Relaxed surfaces of RbBa7Sc4Nb4O24 (P-43m)

Miller indices refer to the conventional cell with roughly a = 8.2 Å. A slab's termination, or an adsorbate's site, needn't be the most stable one. Unless it was free, the lattice is the bulk crystal's, which may come from another functional.

A (100) slab (14 Ba, 8 Nb, 48 O, 2 Rb and 8 Sc atoms), relaxed in r2SCAN with the first 40 atoms held:
80
Lattice="8.2418 0 0 0 8.2418 0 0 0 30.4034" pbc="T T F"
Ba 0 0 12.138
Ba 4.121 0 12.138
O 6.174 2.068 12.085
Ba 0 4.121 12.138
Ba 4.121 4.121 12.138
O 2.068 6.174 12.085
O 2.068 2.068 12.192
O 6.174 6.174 12.192
O 2.097 0.067 14.162
Nb 2.048 2.048 14.212
O 0.067 2.097 14.162
O 4.068 2.068 14.191
Sc 6.182 2.06 14.2
O 2.068 4.068 14.191
O 6.174 4.174 14.191
O 8.175 6.144 14.162
Sc 2.06 6.182 14.2
O 4.174 6.174 14.191
Nb 6.194 6.194 14.212
O 6.144 8.175 14.162
O 2.097 2.097 16.192
O 6.144 6.144 16.192
Rb 0 0 16.259
Ba 4.121 0 16.259
O 6.144 2.097 16.326
Ba 0 4.121 16.259
Ba 4.121 4.121 16.259
O 2.097 6.144 16.326
Nb 6.194 2.048 18.307
Sc 2.06 2.06 18.319
O 4.174 2.068 18.327
O 6.174 4.068 18.327
O 2.068 4.174 18.327
Nb 2.048 6.194 18.307
O 4.068 6.174 18.327
Sc 6.182 6.182 18.319
O 6.144 0.067 18.357
O 8.175 2.097 18.357
O 0.067 6.144 18.357
O 2.097 8.175 18.357
Rb 0 0 7.877
O 2.187 2.187 7.993
O 6.055 6.055 7.993
O 6.103 2.139 8.094
Ba 4.121 4.121 8.14
O 2.139 6.103 8.094
Ba 4.121 0 8.155
Ba 0 4.121 8.155
Nb 6.202 2.04 10.019
Sc 2.06 2.06 10.028
Nb 2.04 6.202 10.019
Sc 6.182 6.182 10.028
O 6.139 0.063 10.057
O 4.178 2.059 10.091
O 8.179 2.102 10.057
O 6.183 4.064 10.091
O 2.059 4.178 10.091
O 0.063 6.139 10.057
O 4.064 6.183 10.091
O 2.102 8.179 10.057
Ba 0 0 20.408
Ba 4.121 0 20.411
O 2.06 2.06 20.436
O 6.173 2.069 20.393
Ba 0 4.121 20.411
Ba 4.121 4.121 20.396
O 2.069 6.173 20.393
O 6.182 6.182 20.436
Nb 2.06 2.06 22.306
Nb 6.182 6.182 22.306
O 2.057 0.086 22.44
O 0.086 2.057 22.44
O 4.031 2.058 22.446
Sc 6.18 2.062 22.381
O 2.058 4.031 22.446
O 6.184 4.211 22.446
Sc 2.062 6.18 22.381
O 4.211 6.184 22.446
O 8.156 6.185 22.44
O 6.185 8.156 22.44

A (100) slab (14 Ba, 8 Nb, 48 O, 2 Rb and 8 Sc atoms), relaxed in r2SCAN with the first 40 atoms held:
80
Lattice="8.2418 0 0 0 8.2418 0 0 0 30.4136" pbc="T T F"
Rb 0 0 12.124
Ba 4.121 0 12.124
O 2.097 2.097 12.057
Ba 0 4.121 12.124
Ba 4.121 4.121 12.124
O 6.144 6.144 12.057
O 6.144 2.097 12.192
O 2.097 6.144 12.192
O 6.144 0.067 14.222
Nb 6.194 2.048 14.172
Sc 2.06 2.06 14.184
O 4.174 2.068 14.192
O 8.175 2.097 14.222
O 6.174 4.068 14.192
O 2.068 4.174 14.192
O 0.067 6.144 14.222
Nb 2.048 6.194 14.172
O 4.068 6.174 14.192
Sc 6.182 6.182 14.184
O 2.097 8.175 14.222
Ba 0 0 16.245
Ba 4.121 0 16.245
O 6.174 2.068 16.192
Ba 0 4.121 16.245
Ba 4.121 4.121 16.245
O 2.068 6.174 16.192
O 2.068 2.068 16.299
O 6.174 6.174 16.299
O 2.097 0.067 18.269
Nb 2.048 2.048 18.319
O 0.067 2.097 18.269
O 4.068 2.068 18.298
Sc 6.182 2.06 18.307
O 2.068 4.068 18.298
O 6.174 4.174 18.298
O 8.175 6.144 18.269
Sc 2.06 6.182 18.307
O 4.174 6.174 18.298
Nb 6.194 6.194 18.319
O 6.144 8.175 18.269
O 6.193 2.049 7.971
O 2.049 6.193 7.971
Ba 4.121 0 8.123
O 2.075 2.075 8.064
Ba 0 4.121 8.123
Ba 4.121 4.121 8.142
O 6.166 6.166 8.064
Ba 0 0 8.154
O 2.1 0.068 10.003
O 0.068 2.1 10.003
Nb 2.054 2.054 10.044
O 4.07 2.069 10.026
Sc 6.186 2.056 10.018
O 2.069 4.07 10.026
O 6.173 4.172 10.026
O 8.174 6.141 10.003
Sc 2.056 6.186 10.018
O 4.172 6.173 10.026
Nb 6.188 6.188 10.044
O 6.141 8.174 10.003
Rb 0 0 20.386
Ba 4.121 0 20.395
O 2.092 2.092 20.362
O 6.162 2.08 20.429
Ba 0 4.121 20.395
Ba 4.121 4.121 20.395
O 6.15 6.15 20.362
O 2.08 6.162 20.429
Nb 6.201 2.041 22.291
Nb 2.041 6.201 22.291
Sc 2.062 2.062 22.366
O 4.197 2.079 22.439
O 6.163 4.045 22.439
O 2.079 4.197 22.439
O 4.045 6.163 22.439
Sc 6.18 6.18 22.366
O 6.13 0.101 22.487
O 8.141 2.112 22.487
O 0.101 6.13 22.487
O 2.112 8.141 22.487

A (310) slab (28 Ba, 16 Nb, 96 O, 4 Rb and 16 Sc atoms), relaxed in r2SCAN with the first 71 atoms held:
160
Lattice="8.2418 0 0 0 26.063 0 0 0 26.3292" pbc="T T F"
Sc 2.06 1.304 11.197
O 4.174 1.298 11.207
Nb 6.194 1.311 11.182
O 8.175 1.28 11.245
Ba 0 7.819 11.198
Ba 4.121 7.819 11.198
Sc 2.06 14.334 11.199
O 4.174 14.339 11.189
Nb 6.194 14.326 11.214
Rb 0 20.85 11.198
Ba 4.121 20.85 11.198
O 2.068 5.854 11.797
O 2.097 12.304 11.836
O 6.144 12.432 11.793
O 2.097 18.839 11.797
O 6.174 25.464 11.84
O 6.174 5.888 11.898
O 6.144 18.882 11.925
O 2.068 25.363 11.874
Ba 0 3.909 12.501
Ba 4.121 3.909 12.501
O 0.067 10.378 12.478
Nb 2.048 10.442 12.509
O 4.068 10.416 12.496
Sc 6.182 10.426 12.502
Ba 0 16.941 12.501
Ba 4.121 16.941 12.501
Nb 2.048 23.44 12.493
O 0.067 23.503 12.525
O 4.068 23.466 12.506
Sc 6.182 23.455 12.501
O 6.174 1.931 13.104
O 2.068 8.519 13.129
O 6.144 15 13.077
O 2.068 1.965 13.206
O 6.174 8.417 13.163
O 2.097 15.043 13.205
O 6.144 21.45 13.209
O 2.097 21.577 13.167
Ba 0 0 13.804
Ba 4.121 0 13.804
Sc 2.06 6.515 13.806
O 4.174 6.52 13.795
Nb 6.194 6.508 13.821
O 8.175 6.539 13.758
Rb 0 13.031 13.804
Ba 4.121 13.031 13.804
Sc 2.06 19.548 13.803
O 4.174 19.543 13.814
Nb 6.194 19.555 13.788
O 8.175 19.524 13.851
O 2.097 4.486 14.442
O 6.144 4.613 14.4
O 2.097 11.02 14.404
O 6.174 17.645 14.446
O 2.068 24.098 14.403
O 6.144 11.063 14.531
O 2.068 17.544 14.48
O 6.174 24.132 14.504
O 0.067 2.56 15.084
Nb 2.048 2.623 15.116
O 4.068 2.597 15.103
Sc 6.182 2.607 15.108
Ba 0 9.122 15.107
Ba 4.121 9.122 15.107
Nb 2.048 15.621 15.099
O 4.068 15.647 15.112
Sc 6.182 15.637 15.107
O 0.067 15.685 15.131
Ba 0 22.154 15.107
Ba 4.121 22.154 15.107
O 6.204 9.657 6.974
O 5.854 23.009 7.216
O 2.141 4.326 8.119
O 2.077 17.259 8.17
Rb 0.042 2.491 8.461
O 8.235 22.366 8.523
Nb 6.181 9.006 8.62
O 0.019 9.298 8.707
O 4.124 9.29 8.695
Nb 6.309 22.073 8.69
Ba 3.963 2.537 8.765
Sc 2.066 8.921 8.777
Ba 0.111 15.569 8.756
Ba 4.017 15.577 8.78
Sc 2.047 21.941 8.793
O 4.021 22.304 8.751
O 6.193 7.177 9.146
O 6.122 20.224 9.101
O 2.047 13.773 9.226
O 2.168 0.607 9.272
O 6.178 13.704 9.336
O 2.09 20.115 9.324
O 6.132 0.606 9.379
O 2.075 7.124 9.377
Nb 2.005 5.15 9.739
Nb 2.049 18.212 9.767
O 4.114 5.127 9.913
O 0.043 5.168 9.931
Ba 4.139 11.807 9.935
O 0.029 18.088 9.874
O 4.102 18.136 9.899
Ba 4.139 24.838 9.884
Ba 0.019 24.913 9.927
Sc 6.162 5.265 10.015
Ba 8.229 11.805 9.954
Sc 6.188 18.332 10.012
O 6.188 9.965 10.368
O 6.166 16.256 10.396
O 6.186 22.972 10.378
O 6.147 3.209 10.461
O 2.107 3.322 10.625
O 2.073 9.832 10.556
O 2.069 16.326 10.638
O 2.037 22.885 10.561
O 8.17 14.395 11.169
O 6.187 0.579 15.658
O 6.192 7.171 15.741
O 6.147 13.644 15.689
O 6.169 20.131 15.747
O 2.072 7.182 15.816
O 2.059 0.654 15.857
O 2.082 13.759 15.937
O 2.059 20.016 15.93
Sc 2.064 11.623 16.304
Ba 4.101 18.163 16.348
Sc 2.059 24.694 16.285
O 4.142 11.855 16.419
Ba 0.02 18.167 16.371
O 4.156 24.841 16.414
O 8.21 24.842 16.404
Ba 4.022 5.121 16.51
Nb 6.196 11.792 16.541
O 8.21 11.821 16.479
Nb 6.185 24.793 16.541
Rb 8.235 5.095 16.652
O 6.186 22.844 16.926
O 2.135 3.107 16.977
O 6.181 9.86 16.965
O 2.079 16.316 16.957
O 6.091 3.043 17.111
O 2.128 9.745 17.099
O 6.186 16.192 17.087
O 2.054 22.794 17.159
Ba 4.205 1.338 17.544
Ba 8.111 1.388 17.535
Sc 6.173 8.054 17.539
Ba 4.232 14.418 17.548
Ba 8.131 14.398 17.524
Sc 6.182 21.037 17.525
Nb 2.011 7.783 17.59
O 4.126 20.688 17.606
O 8.223 20.686 17.59
O 4.172 7.822 17.682
Nb 2.067 20.963 17.688
O 0.058 7.846 17.774
O 6.196 25.713 18.147
O 6.168 12.717 18.156
O 2.276 6.225 18.485
O 2.038 20.312 19.33

A (210) slab (21 Ba, 12 Nb, 72 O, 3 Rb and 12 Sc atoms), relaxed in r2SCAN with the first 48 atoms held:
120
Lattice="8.2418 0 0 0 18.4293 0 0 0 26.9636" pbc="T T F"
Ba 0 0 11.639
Ba 4.121 0 11.639
O 2.097 4.684 11.642
Ba 0 9.215 11.639
Ba 4.121 9.215 11.639
O 2.097 13.745 11.636
O 6.144 13.866 11.576
O 6.144 4.564 11.702
Nb 6.194 2.77 12.543
O 2.068 7.354 12.509
O 0.067 11.929 12.544
O 6.144 16.589 12.484
O 8.175 2.748 12.61
Sc 2.06 2.765 12.559
O 4.174 2.761 12.57
O 6.174 7.402 12.605
Nb 2.048 11.996 12.566
O 4.068 11.969 12.557
Sc 6.182 11.98 12.561
O 2.097 16.65 12.604
O 2.068 0.877 13.512
O 6.174 0.973 13.465
Ba 0 5.529 13.482
Ba 4.121 5.529 13.482
O 6.174 10.085 13.499
O 2.068 10.181 13.451
Rb 0 14.743 13.482
Ba 4.121 14.743 13.482
O 6.174 3.655 14.359
Sc 2.06 8.293 14.405
O 4.174 8.296 14.393
Nb 6.194 8.287 14.421
O 8.175 8.31 14.354
O 2.097 12.837 14.36
Nb 2.048 17.49 14.397
O 4.068 17.518 14.407
Sc 6.182 17.507 14.403
O 0.067 17.557 14.42
O 2.068 3.703 14.454
O 6.144 12.897 14.48
Ba 0 1.843 15.325
Ba 4.121 1.843 15.325
O 2.097 6.374 15.322
O 6.144 6.494 15.262
Ba 0 11.058 15.325
Ba 4.121 11.058 15.325
O 2.097 15.742 15.328
O 6.144 15.621 15.388
O 2.06 2.423 7.832
O 6.343 11.78 7.997
Ba 8.146 7.131 8.18
Ba 0.076 16.406 8.154
O 0.006 0.714 8.647
O 0.033 9.969 8.636
O 4.161 10.232 8.783
O 4.123 0.986 8.857
O 6.245 5.46 8.9
O 1.846 14.56 8.938
Nb 2.126 1.023 8.957
O 1.982 5.647 8.973
Nb 6.114 10.258 8.957
O 6.352 14.812 8.995
Sc 6.191 0.79 9.077
Sc 2.055 9.99 9.057
Ba 4.072 3.967 9.432
Ba 4.127 13.162 9.513
O 2.011 17.509 9.55
Rb 0.021 3.682 9.614
O 6.277 8.341 9.582
Ba 8.192 12.961 9.78
O 6.226 17.483 9.824
O 2.022 8.289 9.872
Sc 2.077 15.649 10.642
O 2.032 1.786 10.658
O 6.209 1.843 10.725
Nb 2.082 6.383 10.698
Sc 6.142 6.43 10.656
O 6.222 10.992 10.67
O 2.036 11.115 10.654
O 4.184 15.635 10.731
Nb 6.149 15.621 10.71
O 8.197 15.764 10.72
O 4.054 6.447 10.772
O 0.048 6.539 10.751
O 4.08 4.506 16.159
O 0.058 4.59 16.21
O 6.136 9.205 16.248
O 4.157 13.751 16.208
Nb 6.248 13.869 16.244
O 6.154 0.051 16.293
Sc 6.193 4.641 16.333
Nb 1.974 4.681 16.272
O 2.113 9.288 16.304
Sc 2.048 13.848 16.322
O 8.181 13.84 16.273
O 2.095 18.375 16.295
O 2.1 2.778 17.108
O 6.155 12.009 17.121
Ba 4.045 7.34 17.223
Ba 4.173 16.534 17.206
O 6.094 2.698 17.39
O 2.183 11.953 17.402
Ba 8.239 16.32 17.465
Sc 2.066 1.053 17.893
Rb 8.229 7.073 17.91
Sc 6.197 10.276 17.889
Nb 6.264 0.786 18.002
O 2.326 5.419 17.965
Nb 1.963 10.048 18.004
O 6 14.67 17.962
O 2.27 14.915 18.032
O 5.752 5.581 18.052
O 8.218 0.807 18.172
O 0.046 10.111 18.197
O 4.083 1.035 18.31
O 4.217 10.326 18.305
Ba 4.161 3.784 18.816
Ba 4.08 13.072 18.795
O 6.054 17.698 18.977
O 2.316 8.647 19.085

A (211) slab (28 Ba, 16 Nb, 96 O, 4 Rb and 16 Sc atoms), relaxed in r2SCAN with the first 70 atoms held:
160
Lattice="11.6557 0 0 0 14.2753 0 0 0 29.3643" pbc="T T F"
Ba 0 2.379 12.144
Ba 5.828 2.379 12.144
Nb 0 5.97 12.144
Rb 0 9.517 12.144
Ba 5.828 9.517 12.144
Sc 0 13.084 12.144
Sc 5.828 13.086 12.142
Nb 5.828 5.941 12.165
O 2.966 9.556 12.198
O 8.689 9.556 12.198
O 4.392 4.797 12.912
O 7.263 4.797 12.912
O 1.414 4.781 12.96
O 10.242 4.781 12.96
O 1.531 11.9 13.027
O 4.338 11.865 13.016
O 7.317 11.865 13.016
O 10.125 11.9 13.027
O 5.828 7.142 13.741
Ba 2.914 0 13.826
Ba 8.742 0 13.826
Sc 2.915 3.569 13.827
Sc 8.74 3.569 13.827
O 0 7.056 13.801
Ba 2.914 7.138 13.826
Ba 8.742 7.138 13.826
Nb 2.896 10.699 13.815
Nb 8.76 10.699 13.815
O 0 0.039 13.863
O 5.828 0.022 13.876
O 4.338 9.556 14.648
O 7.317 9.556 14.648
O 1.414 2.348 14.68
O 4.392 2.298 14.679
O 7.263 2.298 14.679
O 10.242 2.348 14.68
O 1.531 9.556 14.685
O 10.125 9.556 14.685
Nb 0 1.182 15.529
Nb 5.828 1.212 15.508
Ba 0 4.758 15.508
Rb 5.828 4.758 15.508
Sc 0 8.328 15.507
Sc 5.828 8.326 15.508
Ba 0 11.896 15.508
O 2.924 11.865 15.465
Ba 5.828 11.896 15.508
O 8.731 11.865 15.465
O 2.862 4.797 15.563
O 8.794 4.797 15.563
O 1.436 0.039 16.277
O 4.414 0.022 16.325
O 7.242 0.022 16.325
O 10.22 0.039 16.277
O 1.489 7.107 16.38
O 4.297 7.142 16.392
O 7.359 7.142 16.392
O 10.166 7.107 16.38
O 0 2.383 17.105
O 5.828 2.298 17.166
Ba 2.914 2.379 17.191
Ba 8.742 2.379 17.191
Nb 2.932 5.941 17.18
Nb 8.724 5.941 17.18
O 0 9.539 17.24
Ba 2.914 9.517 17.191
Ba 8.742 9.517 17.191
O 5.828 9.556 17.228
Sc 2.913 13.086 17.191
Sc 8.743 13.086 17.191
O 5.829 11.412 7.387
O 0.004 11.64 7.543
O 0.037 4.702 7.579
Rb 5.828 14.096 8.38
Ba 0.119 6.862 8.581
Ba 11.654 14.148 8.72
Sc 0.005 3.435 8.943
O 2.982 6.814 8.929
O 8.507 6.801 8.932
Ba 5.84 7.12 8.879
Sc 5.829 3.31 8.992
Nb 0.002 10.581 8.986
Nb 5.831 10.598 8.955
O 2.796 14.072 8.985
O 8.868 14.072 8.987
O 10.175 9.501 9.3
O 1.515 9.553 9.325
O 4.395 9.481 9.395
O 7.285 9.51 9.399
O 1.518 2.256 9.532
O 4.336 2.317 9.519
O 7.318 2.313 9.52
O 10.134 2.266 9.528
O 5.827 4.783 10.251
Sc 2.885 8.169 10.305
Sc 8.779 8.156 10.281
O 5.822 11.889 10.327
O 11.641 11.909 10.328
Nb 2.9 1.051 10.355
Nb 8.758 1.053 10.356
O 0.014 4.739 10.473
Ba 2.872 4.704 10.524
Ba 8.793 4.708 10.511
Ba 2.92 11.899 10.594
Ba 8.733 11.897 10.596
O 1.46 0.011 11.282
O 4.316 0.015 11.295
O 7.343 0.01 11.293
O 10.2 0.021 11.284
O 1.412 7.044 11.291
O 10.238 7.022 11.265
O 4.467 7.088 11.275
O 7.179 7.103 11.293
O 2.92 2.353 12.045
O 8.734 2.354 12.045
O 1.512 4.8 18.012
O 4.249 4.761 18.033
O 7.376 4.784 18.047
O 10.138 4.791 18.017
O 1.481 11.836 18.065
O 10.19 11.849 18.09
O 4.392 11.901 18.078
O 7.269 11.884 18.053
Ba 0 7.175 18.835
Ba 5.836 7.191 18.829
Ba 5.839 14.24 18.751
Rb 0.003 0.013 18.884
O 2.934 7.107 18.874
O 8.744 7.121 18.863
O 2.965 0.036 18.967
O 8.617 0.045 19.016
Sc 0.014 3.702 18.987
Sc 5.774 3.747 18.955
Nb 0.02 10.792 18.971
Nb 5.834 10.805 19.011
O 1.418 9.567 19.745
O 7.205 2.283 19.833
O 4.418 9.639 19.789
O 7.241 9.613 19.769
O 10.249 9.593 19.773
O 10.196 2.378 19.904
O 4.405 2.35 19.98
O 1.491 2.433 19.973
O 5.798 5.084 20.346
Nb 2.915 1.299 20.361
O 11.648 5.068 20.374
Sc 2.92 8.432 20.383
Sc 8.747 8.428 20.381
O 0.06 11.935 20.422
O 5.856 12.079 20.366
Nb 8.894 1.228 20.497
Ba 2.845 12.019 20.592
Ba 8.868 11.957 20.554
Ba 2.908 4.98 20.75
Ba 8.728 4.952 20.748
O 7.517 2.433 21.28
O 9.336 14.273 21.711
O 2.89 0.199 21.777
O 2.889 7.179 21.765
O 8.729 7.169 21.756
